Relaxed structures from a DFT study of these cases:
- Mg on Ga's site with added H near the interface of amorphous SiO2 on amorphous InGaZnO4 (model 2)
- Mg on Ga's site near the interface of amorphous SiO2 on amorphous InGaZnO4 (model 2)

They can include metastable forms and reference structures, such as a clean host or a free molecule. Learned potentials proposed many of the starting structures, and made any amorphous part.

A periodic cell (Ga19In20MgO150Si35Zn20, charge -1), relaxed in r2SCAN:
245
Lattice="11 0 0 0 11 0 0 0 26.7144" pbc="T T T"
In 0.024 9.002 0.1
O 7.015 1.45 0.2
In 8.408 5.875 0.177
O 3.515 9.06 0.165
Zn 9.022 1.123 0.272
O 7.263 3.971 0.488
Zn 10.668 3.522 0.639
O 6.63 6.983 0.686
O 6.802 9.587 0.91
O 9.768 10.505 1.014
Ga 2.572 10.521 1.165
Zn 2.632 7.576 1.278
O 9.707 7.729 1.25
Zn 6.066 0.345 1.487
Zn 2.27 2.521 1.744
O 3.866 6.221 1.736
O 9.521 2.398 1.848
O 4.223 0.02 1.919
O 1.464 9.154 1.862
O 0.946 4.036 2.07
O 1.609 0.815 2.218
O 8.983 5.305 2.186
In 8.459 9.166 2.226
Zn 10.552 0.655 2.482
In 7.806 3.409 2.529
Zn 10.558 6.525 2.502
In 5.666 6.615 2.527
O 3.527 3.304 2.885
O 1.38 6.809 3.003
O 6.539 1.792 3.175
In 2.717 5.187 3.186
O 7.401 7.585 3.328
O 6.555 4.898 3.466
O 8.894 10.729 3.536
Ga 4.488 10.162 3.568
Ga 1.625 8.53 3.705
O 6.313 10.105 3.685
In 10.868 3.518 3.785
O 3.515 8.627 3.791
Zn 4.701 2.191 3.905
Ga 8.279 5.945 4.07
O 0.061 1.551 4.244
Ga 7.33 0.555 4.426
Zn 1.859 0.797 4.371
O 8.962 4.026 4.463
O 4.311 6.111 4.529
O 9.947 6.702 4.474
O 3.798 0.494 4.65
O 0.878 9.935 4.672
O 1.413 4.599 5.015
Zn 6.892 8.554 5.038
Ga 5.659 4.936 5.16
Zn 10.016 10.976 5.189
O 4.489 3.442 5.465
O 7.011 6.428 5.594
Ga 3.742 7.592 5.582
O 8.608 1.293 5.652
O 1.8 7.721 5.677
O 6.207 0.808 6.046
Ga 2.696 3.609 6.02
O 5.131 8.833 5.955
O 8.269 9.542 6.026
In 0.168 6.276 6.086
O 2.106 1.882 6.19
In 8.811 3.191 6.456
O 6.78 4.098 6.462
Ga 1.09 9.442 6.518
In 4.465 10.878 6.683
O 10.952 10.91 6.979
Zn 5.865 2.529 7.063
O 9.316 5.285 7.17
Zn 7.76 0.316 7.289
Ga 7.501 5.739 7.28
O 4.076 6.839 7.306
O 2.693 9.929 7.324
Ga 0.723 1.517 7.364
O 10.687 8.275 7.385
O 10.626 2.976 7.481
Ga 8.847 8.731 7.536
O 2.971 4.258 7.707
Zn 5.618 8.016 7.77
O 0.892 5.925 8.068
O 7.541 7.504 8.118
O 4.618 1.577 8.177
O 7.759 2.187 8.173
Ga 2.817 6.022 8.42
O 5.442 9.993 8.523
Zn 10.621 4.562 8.618
Zn 3.101 2.676 8.757
O 8.314 10.037 8.779
O 1.542 1.581 9.028
O 6.965 5.109 9.021
Ga 0.365 7.7 9.108
In 3.509 9.273 9.182
O 2.179 7.698 9.292
Ga 8.414 2.599 9.829
O 9.884 6.96 9.829
Ga 8.339 5.967 9.911
O 5.038 7.868 9.916
Mg 5.396 4.585 10.077
O 3.649 5.538 10.068
Zn 9.662 10.587 10.07
In 4.996 1.04 10.204
O 9.857 1.498 10.182
O 9.302 4.278 10.237
In 6.813 9.016 10.261
O 0.091 9.281 10.378
Ga 0.579 2.076 10.484
O 4.124 3.001 10.463
O 3.264 10.825 10.523
O 1.088 3.836 10.864
O 7.105 2.091 11.06
O 7.742 7.158 11.185
Ga 2.898 4.217 11.388
Ga 4.071 7.08 11.351
O 8.465 9.8 11.524
O 5.796 10.563 11.484
In 1.601 10.149 11.59
Zn 10.571 4.715 11.866
O 5.809 4.926 11.942
O 0.933 1.116 12.007
In 9.665 8.063 11.958
O 2.885 8.472 12.003
O 2.99 5.897 12.417
O 10.899 6.483 12.423
In 7.417 0.407 12.545
Zn 6.806 3.458 12.602
O 5.345 7.819 12.599
In 6.859 6.417 12.987
Zn 1.554 7.184 13.04
In 4.443 9.63 13.049
O 2.912 3.424 13.123
O 0.506 9.057 13.282
O 8.219 4.712 13.447
O 6.261 1.979 13.64
O 10.513 3.563 13.587
In 1.211 2.258 13.677
O 2.585 10.602 13.707
O 8.994 0.733 13.77
O 8.444 7.58 13.836
In 3.605 5.074 14.222
O 5.782 10.606 14.306
Si 1.281 9.94 14.42
Si 9.296 4.128 14.536
O 5.482 6.001 14.665
O 0.274 0.14 14.883
Si 5.729 1.114 14.899
O 2.268 6.568 15.024
Si 9.627 0.063 15.06
Si 8.361 8.148 15.342
O 9.075 9.58 15.336
O 4.242 1.577 15.353
O 8.432 3.076 15.411
O 1.782 2.702 15.544
O 4.202 8.205 15.6
O 9.919 5.087 15.72
O 1.681 9.057 15.71
Si 5.462 7.18 15.793
O 6.78 8.086 15.771
Si 2.654 7.803 16.001
O 6.708 1.278 16.19
Si 3.228 2.529 16.151
O 3.973 4.066 16.203
O 9.336 0.867 16.436
Si 8.147 1.947 16.518
O 9.082 7.345 16.537
Si 9.491 5.888 17.069
O 5.201 6.315 17.151
Si 4.753 4.798 17.487
O 2.619 7.541 17.587
O 3.081 2.037 17.66
O 6.01 3.899 17.879
O 8.265 5.181 17.869
O 8.181 2.547 18.021
O 10.636 6.114 18.193
O 0.722 0.85 18.411
Si 7.5 3.918 18.526
O 3.714 4.807 18.703
Si 1.986 1.831 18.81
Si 2.623 7.94 19.153
O 1.386 3.236 19.325
O 9.847 9.825 19.258
O 3.038 9.482 19.407
Si 10.855 0.085 19.564
Si 10.906 6.576 19.73
O 1.168 7.578 19.735
O 2.89 1.109 19.948
O 3.669 7.06 19.998
O 7.436 3.964 20.139
Si 3.842 5.475 20.181
O 9.959 1.175 20.38
O 9.729 7.466 20.424
Si 2.584 10.616 20.484
O 0.18 5.217 20.587
Si 9.307 9.022 20.612
O 0.986 10.499 20.579
Si 1.29 4.037 20.731
O 5.304 5.299 20.774
O 7.72 9.066 20.992
O 2.705 4.763 21.074
Si 6.54 4.489 21.398
Si 9.409 0.619 21.81
O 9.856 10.012 21.834
O 7.784 0.562 21.88
O 1.013 2.911 21.856
O 3.232 10.479 21.926
O 5.903 3.268 22.246
Si 7.261 10.039 22.246
O 7.375 5.495 22.309
O 5.675 9.875 22.366
O 10.041 1.546 22.965
Si 4.398 10.619 23.016
Si 0.463 2.288 23.238
O 4.867 1.125 23.335
O 9.652 5.039 23.442
O 8.818 7.454 23.392
Si 5.327 2.639 23.609
Si 8.289 5.923 23.574
O 7.905 9.803 23.719
O 1.374 1.223 24.07
O 3.978 3.373 24.194
O 0.453 3.488 24.298
O 0.981 6.003 24.305
Si 8.891 8.711 24.417
O 3.816 9.947 24.354
Si 10.791 4.924 24.558
O 6.488 2.784 24.741
O 3.252 7.369 24.823
O 10.344 9.174 24.869
O 7.601 5.691 24.982
Si 2.099 6.386 25.413
O 5.588 8.46 25.418
Si 3.991 8.715 25.384
Si 1.214 1.271 25.704
Si 3.494 3.524 25.736
O 8.146 8.274 25.81
O 2.802 4.972 25.93
O 10.239 4.951 26.098
O 10.789 1.825 26.248
O 2.387 2.381 26.269
O 1.558 10.821 26.316
Si 6.405 2.886 26.367
O 1.326 7.159 26.6
Si 6.71 8.371 26.55
O 4.798 3.164 26.663

A periodic cell (Ga19In20MgO150Si35Zn20, charge -1), relaxed in r2SCAN:
245
Lattice="11 0 0 0 11 0 0 0 26.7144" pbc="T T T"
In 8.402 5.837 0.119
In 0.016 9.019 0.077
Zn 9.035 1.123 0.234
O 7.025 1.466 0.167
O 3.496 9.039 0.159
O 7.235 3.983 0.533
Zn 10.706 3.507 0.613
O 6.715 6.987 0.768
O 6.835 9.576 0.946
O 9.77 10.518 1.009
Ga 2.566 10.513 1.119
Zn 2.658 7.551 1.261
O 9.727 7.761 1.268
Zn 6.068 0.35 1.385
Zn 2.348 2.532 1.726
O 3.955 6.223 1.688
O 4.249 0.015 1.818
O 9.533 2.385 1.787
O 1.442 9.168 1.828
O 1.01 4.05 2.007
O 9.071 5.301 2.096
O 1.632 0.833 2.163
In 8.501 9.177 2.28
Zn 10.696 6.52 2.363
Zn 10.57 0.697 2.452
In 7.868 3.394 2.559
In 5.713 6.63 2.596
O 3.577 3.317 2.901
O 1.48 6.813 2.927
O 6.559 1.837 3.184
In 2.833 5.215 3.187
O 7.467 7.585 3.478
Ga 4.52 10.201 3.471
O 8.913 10.767 3.548
O 6.726 5.005 3.616
Ga 1.6 8.559 3.659
O 3.502 8.705 3.737
O 6.329 10.124 3.734
In 0.033 3.59 3.781
Ga 8.476 5.921 3.851
Zn 4.793 2.329 3.992
O 0.139 1.615 4.226
Zn 1.896 0.809 4.295
Ga 7.325 0.603 4.437
O 9.107 4.022 4.38
O 4.424 6.228 4.422
O 10.058 6.692 4.407
O 3.834 0.579 4.492
O 0.876 9.992 4.621
O 1.528 4.615 5.021
Zn 6.856 8.616 5.126
Zn 10.073 0.09 5.158
Ga 5.716 5.093 5.318
O 4.539 3.606 5.536
Ga 3.69 7.671 5.486
O 1.756 7.753 5.546
O 8.612 1.323 5.618
O 5.032 8.944 5.992
O 6.167 0.936 6.095
Ga 2.746 3.608 6.098
In 0.207 6.327 6.126
O 6.631 6.648 6.134
O 8.246 9.551 6.111
O 2.345 1.794 6.249
In 9.02 3.203 6.409
O 7.02 4.149 6.37
In 4.313 0.007 6.496
Ga 1.047 9.477 6.475
O 10.979 10.992 6.939
O 9.512 5.267 7.081
O 3.928 6.658 7.059
Zn 6.118 2.618 7.201
O 2.655 9.879 7.245
Zn 7.815 0.362 7.285
Ga 0.913 1.488 7.426
O 10.878 3.003 7.401
Ga 7.681 5.689 7.377
O 10.795 8.326 7.417
Zn 5.577 7.654 7.52
Ga 8.964 8.792 7.591
O 2.692 4.19 7.818
O 8.028 2.227 8.115
O 0.973 6.112 8.17
Ga 2.887 5.998 8.408
O 8.127 7.348 8.352
O 4.75 0.189 8.516
Zn 10.924 4.517 8.624
O 5.25 2.878 8.836
O 8.303 10.092 8.791
Zn 3.272 2.762 8.939
O 1.734 1.519 9.089
O 7.21 5.097 9.103
In 3.568 9.57 9.137
Ga 0.577 7.834 9.211
O 5.348 8.396 9.21
O 2.476 7.753 9.49
Ga 8.56 2.732 9.795
Ga 8.638 6.13 9.841
O 3.932 5.636 9.913
Mg 5.54 4.479 10.02
O 0.436 9.598 10.008
Zn 9.77 10.594 10.003
O 9.951 1.531 10.143
O 9.53 4.371 10.155
O 10.247 7.089 10.222
In 5.183 1.241 10.288
In 6.984 8.916 10.342
Ga 0.682 2.029 10.512
O 3.813 2.762 10.862
O 1.085 3.821 10.886
O 3.488 10.628 10.971
O 7.302 2.212 11.075
Ga 3.725 7.056 11.145
O 7.852 7.101 11.216
O 6.075 10.625 11.323
O 8.698 9.748 11.52
Ga 2.801 4.006 11.666
In 1.564 10.13 11.675
Zn 10.6 4.693 11.919
O 5.288 7.87 11.949
O 5.733 4.782 11.985
O 0.925 1.114 12.075
In 9.641 7.957 12.24
O 2.698 8.313 12.191
O 2.926 5.762 12.33
In 7.635 0.464 12.39
Zn 6.833 3.422 12.703
In 4.395 9.69 12.716
O 10.78 6.33 12.845
In 6.683 6.411 12.834
Zn 1.484 7.065 13.155
O 0.32 9.082 13.274
O 2.693 3.433 13.434
O 6.247 1.81 13.522
O 8.126 4.729 13.531
O 10.388 3.462 13.62
O 8.983 0.702 13.84
O 2.464 10.519 13.752
In 1.038 2.135 13.855
O 8.162 7.612 13.864
O 5.566 10.462 14.222
In 3.571 5.113 14.252
Si 1.164 9.879 14.444
O 5.331 6.279 14.526
Si 9.208 4.088 14.573
Si 5.644 0.972 14.779
O 0.203 0.098 14.968
O 2.238 6.542 15.071
Si 9.563 10.997 15.132
O 4.209 1.571 15.261
O 8.318 3.034 15.441
Si 8.201 8.132 15.392
O 9.037 9.501 15.379
O 1.679 2.493 15.726
O 4.066 8.292 15.724
O 1.473 8.952 15.728
O 9.89 4.998 15.765
Si 5.34 7.298 15.808
O 6.653 8.2 15.901
O 6.637 1.12 16.074
Si 3.203 2.454 16.138
Si 2.544 7.797 16.057
O 3.915 4.029 16.174
O 9.241 0.809 16.489
Si 8.017 1.857 16.497
O 8.91 7.229 16.516
Si 9.435 5.826 17.083
O 5.127 6.273 17.057
Si 4.681 4.774 17.454
O 2.501 7.52 17.64
O 3.192 1.994 17.679
O 5.945 3.904 17.872
O 8.274 5.067 17.923
O 7.996 2.422 18.015
O 10.588 6.163 18.175
O 0.771 0.802 18.407
Si 7.427 3.836 18.526
O 3.657 4.821 18.679
Si 2.041 1.794 18.784
Si 2.572 7.923 19.202
O 1.409 3.199 19.278
O 9.888 9.789 19.258
O 2.994 9.46 19.457
Si 10.874 0.071 19.559
Si 10.865 6.551 19.73
O 1.137 7.538 19.819
O 2.914 1.093 19.962
O 3.657 7.051 20.008
O 7.38 3.882 20.139
Si 3.809 5.461 20.165
O 9.94 1.153 20.347
O 9.69 7.436 20.438
O 0.13 5.154 20.531
Si 2.576 10.619 20.521
Si 9.304 9.004 20.603
O 0.978 10.532 20.632
Si 1.269 4.002 20.677
O 5.266 5.256 20.759
O 7.712 9.067 20.968
O 2.662 4.756 21.051
Si 6.504 4.45 21.384
Si 9.403 0.607 21.787
O 1.002 2.874 21.805
O 9.837 9.997 21.831
O 7.78 0.557 21.877
O 3.22 10.496 21.968
O 5.878 3.237 22.249
Si 7.257 10.032 22.227
O 7.35 5.466 22.28
O 5.668 9.876 22.337
O 10.041 1.531 22.942
Si 4.411 10.609 23.032
Si 0.466 2.273 23.198
O 4.893 1.101 23.401
O 9.634 5.026 23.418
O 8.79 7.434 23.38
Si 8.263 5.9 23.543
Si 5.326 2.631 23.623
O 7.877 9.779 23.711
O 1.385 1.219 24.035
O 3.969 3.366 24.186
O 0.462 3.487 24.245
O 0.967 6.004 24.29
Si 8.874 8.693 24.401
O 3.861 9.907 24.366
Si 10.787 4.912 24.52
O 6.487 2.829 24.749
O 3.254 7.341 24.825
O 10.328 9.162 24.847
O 7.567 5.662 24.95
Si 2.083 6.373 25.407
Si 4.004 8.675 25.395
O 5.594 8.399 25.486
Si 1.218 1.262 25.666
Si 3.482 3.516 25.723
O 8.153 8.247 25.809
O 2.775 4.954 25.923
O 10.234 4.926 26.063
O 10.794 1.822 26.199
O 2.391 2.361 26.249
O 1.551 10.806 26.272
Si 6.395 2.909 26.374
O 1.315 7.144 26.599
Si 6.743 8.352 26.593
O 4.783 3.165 26.663

A periodic cell (Ga19In20MgO150Si35Zn20, charge +1), relaxed in r2SCAN:
245
Lattice="11 0 0 0 11 0 0 0 26.7144" pbc="T T T"
O 6.968 1.454 0.148
In 8.376 5.786 0.08
In 10.972 9.038 0.066
Zn 9.004 1.161 0.217
O 3.521 9.046 0.163
O 7.232 3.953 0.525
Zn 10.707 3.521 0.59
O 6.695 6.913 0.745
O 6.778 9.49 0.901
Zn 5.879 0.179 0.984
O 9.716 10.55 0.988
Ga 2.529 10.516 1.083
Zn 2.643 7.555 1.232
O 9.712 7.822 1.297
Zn 2.338 2.557 1.688
O 3.938 6.237 1.691
O 4.199 0.071 1.782
O 9.532 2.415 1.788
O 1.43 9.178 1.808
O 1.006 4.081 1.984
O 1.583 0.856 2.116
O 9.062 5.328 2.077
Zn 10.689 6.558 2.331
In 8.465 9.236 2.267
Zn 10.527 0.727 2.431
In 7.867 3.43 2.566
In 5.695 6.676 2.584
O 1.468 6.827 2.933
O 3.492 3.311 2.967
In 2.818 5.237 3.182
O 6.574 1.994 3.343
Ga 4.527 10.268 3.441
O 7.438 7.643 3.459
O 8.909 10.826 3.546
O 6.726 5.069 3.611
Ga 1.611 8.581 3.626
In 0.03 3.607 3.745
O 3.515 8.758 3.723
O 6.323 10.177 3.729
Ga 8.469 5.984 3.808
Zn 4.788 2.384 3.996
Zn 1.885 0.788 4.151
O 0.175 1.652 4.269
Ga 7.313 0.656 4.428
O 9.123 4.06 4.374
O 4.408 6.256 4.433
O 10.037 6.755 4.389
O 3.79 0.624 4.47
O 0.876 10.011 4.589
Zn 10.072 0.136 5.14
O 1.513 4.627 5.054
Zn 6.825 8.682 5.095
Ga 5.724 5.132 5.291
Ga 3.695 7.713 5.473
O 1.765 7.786 5.527
O 4.542 3.651 5.585
O 8.593 1.326 5.661
O 5.014 8.987 6.01
O 6.126 0.936 6.12
Ga 2.747 3.636 6.123
In 0.237 6.348 6.052
O 6.633 6.685 6.131
O 8.202 9.589 6.114
O 7.029 4.181 6.344
In 9.012 3.217 6.372
Ga 1.05 9.499 6.432
In 4.226 0.077 6.49
O 2.463 1.815 6.452
O 10.976 0.002 6.916
O 9.558 5.297 7.039
Zn 6.062 2.652 7.116
O 3.916 6.731 7.091
Zn 7.761 0.403 7.289
Ga 7.738 5.725 7.297
O 2.624 9.876 7.274
Ga 0.904 1.478 7.438
O 10.846 2.98 7.412
O 10.802 8.364 7.397
Zn 5.592 7.699 7.492
Ga 8.999 8.845 7.541
O 2.626 4.246 7.854
O 7.966 2.29 8.145
O 0.985 6.206 8.158
O 8.158 7.389 8.332
Ga 2.885 6.041 8.419
O 4.733 0.097 8.515
Zn 0.001 4.563 8.496
O 5.154 2.802 8.767
O 8.358 10.132 8.777
Zn 3.153 2.761 8.917
O 7.339 5.029 9.023
In 3.613 9.47 9.104
O 1.594 1.535 9.176
Ga 0.569 7.913 9.174
O 5.395 8.321 9.256
O 2.462 7.756 9.577
Ga 8.476 3.101 9.693
Mg 5.55 4.453 9.745
Ga 8.702 6.206 9.773
O 4.006 5.662 9.906
O 0.377 9.69 9.991
O 9.66 4.536 10.082
Zn 9.705 10.751 10.07
O 10.275 7.188 10.242
In 7.084 8.999 10.181
In 4.976 1.168 10.261
O 9.682 1.717 10.325
Ga 0.488 2.056 10.551
O 3.783 2.76 10.838
O 1.051 3.786 10.981
O 3.58 10.482 11.053
O 6.286 10.825 11.099
O 7.232 3.203 11.244
Ga 3.698 7.007 11.17
O 7.837 7.105 11.153
O 8.691 9.716 11.55
O 6.33 4.393 11.596
In 1.567 10.133 11.613
Ga 2.742 3.89 11.729
Zn 10.599 4.728 11.892
O 0.854 1.075 12.07
O 5.247 7.76 12.07
In 9.689 7.962 12.194
O 2.63 8.21 12.242
O 3.021 5.636 12.373
In 7.455 0.014 12.72
In 6.785 6.391 12.778
O 10.748 6.304 12.9
In 4.253 9.493 12.897
Zn 1.471 6.96 13.188
O 0.291 9.097 13.213
Zn 7.131 3.319 13.283
O 6.137 1.806 13.529
O 2.699 3.294 13.479
O 10.404 3.477 13.662
O 8.179 4.847 13.702
O 2.456 10.48 13.748
O 8.18 7.676 13.793
O 8.913 0.696 13.889
In 0.991 2.068 13.866
O 5.711 10.442 14.113
In 3.466 4.985 14.357
O 5.384 6.037 14.4
Si 1.132 9.83 14.404
Si 9.314 4.133 14.675
Si 5.63 0.942 14.815
O 0.175 0.038 14.96
O 2.166 6.419 15.13
Si 9.544 10.979 15.171
O 4.165 1.356 15.335
O 8.315 3.037 15.406
O 4.063 8.136 15.444
Si 8.195 8.091 15.355
O 8.939 9.514 15.417
Si 5.336 7.125 15.648
O 1.473 8.867 15.646
O 1.659 2.371 15.739
O 6.623 8.053 15.793
O 9.999 4.936 15.902
Si 2.557 7.735 16.011
O 6.666 1.122 16.058
Si 3.169 2.307 16.186
O 3.923 3.864 16.177
O 8.935 7.179 16.433
O 9.271 0.833 16.506
Si 8.042 1.87 16.511
O 5.036 6.163 16.91
Si 9.449 5.835 17.145
Si 4.654 4.685 17.444
O 2.633 7.614 17.599
O 3.167 1.911 17.731
O 5.948 3.881 17.884
O 8.242 5.097 17.927
O 8.025 2.455 18.005
O 10.569 6.22 18.226
O 0.743 0.792 18.442
Si 7.429 3.848 18.55
O 3.623 4.807 18.646
Si 2.005 1.777 18.846
Si 2.628 7.957 19.189
O 1.399 3.209 19.281
O 9.847 9.79 19.285
O 3.038 9.487 19.482
Si 10.849 0.053 19.595
Si 10.898 6.592 19.777
O 1.181 7.562 19.761
O 2.862 1.103 20.045
O 3.692 7.043 19.968
Si 3.817 5.452 20.137
O 7.407 3.859 20.153
O 9.934 1.153 20.378
O 9.74 7.463 20.51
O 0.165 5.187 20.551
O 0.959 10.472 20.635
Si 2.555 10.605 20.568
Si 1.281 4.013 20.688
O 5.293 5.231 20.668
Si 9.294 9.015 20.653
O 2.687 4.753 21.042
O 7.701 9.062 20.997
Si 6.504 4.453 21.374
Si 9.382 0.623 21.82
O 0.996 2.886 21.805
O 7.759 0.561 21.904
O 9.822 10.016 21.871
O 3.173 10.463 22.021
O 5.855 3.265 22.245
O 7.336 5.496 22.246
Si 7.23 10.035 22.244
O 5.639 9.893 22.327
O 10.019 1.565 22.96
Si 4.394 10.622 23.044
Si 0.454 2.292 23.199
O 4.859 1.126 23.377
O 9.609 5.008 23.397
O 8.796 7.427 23.369
Si 8.249 5.899 23.519
Si 5.293 2.652 23.612
O 7.83 9.76 23.732
O 1.371 1.23 24.027
O 3.938 3.388 24.176
O 0.472 3.508 24.245
O 0.924 6.035 24.273
Si 8.857 8.683 24.393
O 3.898 9.947 24.413
Si 10.765 4.921 24.499
O 6.449 2.836 24.745
O 3.197 7.374 24.802
O 10.297 9.187 24.842
O 7.535 5.645 24.915
Si 2.039 6.396 25.389
O 5.573 8.315 25.45
Si 3.994 8.668 25.384
Si 1.194 1.272 25.653
Si 3.448 3.543 25.709
O 8.151 8.187 25.797
O 2.737 4.979 25.909
O 10.216 4.933 26.046
O 10.772 1.835 26.19
O 2.368 2.374 26.246
O 1.524 10.808 26.248
Si 6.354 2.915 26.366
Si 6.725 8.257 26.548
O 1.282 7.162 26.595
O 4.747 3.192 26.662

A periodic cell (Ga19In20MgO150Si35Zn20, charge +1), relaxed in r2SCAN:
245
Lattice="11 0 0 0 11 0 0 0 26.7144" pbc="T T T"
In 8.33 5.746 0.063
In 10.935 9.042 0.097
O 3.494 9.098 0.137
Zn 8.962 1.155 0.23
O 6.917 1.435 0.175
O 7.18 3.933 0.541
Zn 10.66 3.513 0.595
O 6.673 6.895 0.742
Zn 5.811 0.12 0.925
O 6.748 9.463 0.909
O 9.674 10.562 1.041
Ga 2.487 10.545 1.107
Zn 2.634 7.601 1.223
O 9.688 7.851 1.358
Zn 2.261 2.565 1.672
O 3.912 6.266 1.688
O 4.168 0.083 1.806
O 9.486 2.416 1.795
O 1.407 9.19 1.818
O 0.949 4.101 2.001
O 9.012 5.332 2.087
O 1.558 0.867 2.18
Zn 10.656 6.544 2.339
In 8.414 9.246 2.299
Zn 10.501 0.739 2.455
In 7.832 3.433 2.577
In 5.678 6.661 2.583
O 3.421 3.328 2.95
O 1.428 6.839 2.942
In 2.769 5.258 3.152
O 6.56 2.02 3.44
O 7.405 7.632 3.491
Ga 4.492 10.246 3.453
Ga 1.563 8.59 3.636
O 8.848 10.832 3.605
O 6.699 5.069 3.652
O 3.468 8.742 3.719
O 6.292 10.153 3.735
In 10.998 3.608 3.766
Ga 8.445 5.987 3.831
Zn 4.717 2.344 3.868
Zn 1.823 0.82 4.264
O 0.061 1.643 4.274
O 9.084 4.056 4.386
O 4.373 6.227 4.42
O 10.025 6.701 4.441
O 3.774 0.615 4.495
Ga 7.28 0.627 4.458
O 0.845 10.007 4.623
O 1.47 4.625 5.088
Zn 6.803 8.649 5.138
Zn 10.002 0.111 5.18
Ga 5.697 5.173 5.328
Ga 3.636 7.671 5.461
O 4.515 3.595 5.551
O 1.718 7.77 5.551
O 8.523 1.336 5.785
O 4.955 8.954 5.967
Ga 2.683 3.601 6.111
In 0.187 6.329 6.147
O 6.108 0.781 6.157
O 6.584 6.669 6.227
O 8.213 9.5 6.156
O 2.209 1.809 6.302
In 8.94 3.281 6.366
O 6.97 4.167 6.417
Ga 0.999 9.449 6.461
In 4.207 10.963 6.482
Zn 5.796 2.624 6.729
O 10.882 10.925 6.937
O 3.902 6.642 7.036
O 9.466 5.298 7.154
Zn 7.728 0.262 7.3
O 2.591 9.874 7.277
Ga 0.734 1.456 7.425
O 10.651 2.937 7.542
Ga 7.622 5.713 7.476
Zn 5.468 7.718 7.541
O 10.791 8.271 7.461
Ga 8.964 8.78 7.643
O 2.896 4.049 7.874
O 1.062 6.037 8.189
O 7.746 2.237 8.399
Ga 2.978 5.891 8.415
O 4.252 0.717 8.526
O 8.078 7.378 8.467
O 6.284 2.434 8.594
Zn 10.903 4.53 8.658
Zn 3.128 2.362 8.791
O 8.316 10.115 8.815
O 5.38 8.873 9.002
O 1.465 1.415 9.13
O 7.267 5.055 9.211
Ga 0.622 7.843 9.243
In 3.461 9.74 9.184
O 2.514 7.802 9.531
O 4.195 5.778 9.832
Ga 8.696 6.156 9.897
Ga 8.464 2.937 10.026
O 0.409 9.627 10.024
Zn 9.705 10.618 10.11
In 5.364 1.313 10.319
O 9.727 1.591 10.31
Mg 5.663 4.441 10.308
O 9.598 4.435 10.253
O 10.3 7.099 10.257
In 6.961 8.875 10.345
O 4.106 3.025 10.425
Ga 0.494 2.034 10.553
O 1.119 3.778 10.836
O 3.511 10.69 11.045
O 6.979 2.763 11.07
Ga 3.701 7.1 11.091
O 7.878 7.067 11.277
O 6.181 10.705 11.27
Ga 2.873 3.949 11.492
O 8.666 9.676 11.572
In 1.552 10.141 11.689
O 5.333 7.947 11.825
Zn 10.713 4.729 11.973
O 0.917 1.123 12.074
O 2.898 5.719 12.158
O 2.72 8.303 12.241
In 9.712 7.965 12.298
O 5.554 4.829 12.399
In 7.522 0.07 12.778
In 4.35 9.663 12.766
Zn 6.885 3.47 12.931
O 10.849 6.356 12.91
In 6.757 6.493 12.926
O 2.923 3.317 13.219
Zn 1.599 6.962 13.224
O 0.314 9.191 13.234
O 6.306 1.79 13.558
O 10.456 3.474 13.61
O 8.199 4.786 13.589
In 1.164 2.181 13.804
O 2.524 10.517 13.766
O 9.07 0.592 13.902
O 8.199 7.754 13.908
In 3.912 5.049 13.987
O 5.73 10.464 14.143
Si 1.212 9.861 14.443
O 5.442 6.461 14.547
Si 9.292 4.087 14.605
Si 5.699 0.973 14.828
O 2.513 6.452 14.973
O 0.325 0.088 15.059
Si 9.692 10.975 15.234
O 4.247 1.501 15.284
O 8.369 3.003 15.412
Si 8.268 8.168 15.48
O 9.192 9.478 15.538
O 1.795 2.648 15.622
O 1.498 8.785 15.6
O 9.982 4.945 15.814
O 4.124 8.373 15.774
Si 5.421 7.405 15.874
Si 2.638 7.715 16.003
O 6.725 8.328 15.988
O 6.719 1.08 16.088
Si 3.29 2.513 16.112
O 4.096 4.027 16.067
O 9.337 0.839 16.54
Si 8.089 1.853 16.517
O 8.901 7.134 16.511
Si 9.501 5.783 17.123
O 5.218 6.311 17.057
Si 4.765 4.798 17.399
O 3.191 2.05 17.64
O 2.51 7.463 17.584
O 6.018 3.93 17.859
O 8.031 2.405 18.025
O 8.371 5.02 17.988
O 10.655 6.183 18.178
O 0.781 0.818 18.365
Si 7.473 3.815 18.559
O 3.684 4.817 18.577
Si 2.051 1.808 18.755
Si 2.607 7.911 19.14
O 9.887 9.803 19.231
O 1.41 3.2 19.263
O 3.02 9.456 19.375
Si 10.885 0.081 19.52
Si 10.912 6.569 19.739
O 1.189 7.548 19.805
O 2.938 1.081 19.905
O 3.708 7.044 19.924
Si 3.842 5.452 20.072
O 7.405 3.814 20.168
O 9.962 1.163 20.322
O 9.735 7.455 20.436
O 0.164 5.171 20.542
Si 2.594 10.601 20.454
O 5.304 5.231 20.647
Si 9.327 9.018 20.586
O 0.996 10.52 20.57
Si 1.3 4.013 20.658
O 2.708 4.757 20.981
O 7.735 9.067 20.957
Si 6.497 4.441 21.359
Si 9.42 0.619 21.761
O 1.05 2.899 21.806
O 9.859 10.012 21.816
O 7.798 0.559 21.876
O 3.221 10.464 21.911
O 7.327 5.488 22.237
Si 7.268 10.034 22.206
O 5.829 3.279 22.261
O 5.677 9.898 22.31
O 10.05 1.56 22.91
Si 4.4 10.61 22.981
Si 0.473 2.292 23.174
O 4.833 1.116 23.362
O 9.582 4.97 23.409
O 8.81 7.398 23.386
Si 8.231 5.879 23.511
Si 5.259 2.642 23.608
O 7.856 9.746 23.703
O 1.362 1.226 24.037
O 3.902 3.368 24.19
O 0.464 3.494 24.247
O 0.889 6.031 24.298
O 3.871 9.915 24.335
Si 8.855 8.667 24.39
Si 10.743 4.901 24.501
O 6.404 2.812 24.761
O 3.166 7.368 24.827
O 7.498 5.63 24.904
O 10.284 9.179 24.871
Si 2.005 6.393 25.41
Si 3.964 8.682 25.361
O 5.543 8.324 25.456
Si 1.148 1.277 25.653
Si 3.409 3.536 25.716
O 8.131 8.177 25.796
O 2.707 4.974 25.927
O 10.184 4.917 26.051
O 10.722 1.832 26.193
O 2.316 2.381 26.267
O 1.472 10.826 26.281
Si 6.303 2.892 26.377
Si 6.705 8.239 26.541
O 1.254 7.159 26.623
O 4.7 3.176 26.68
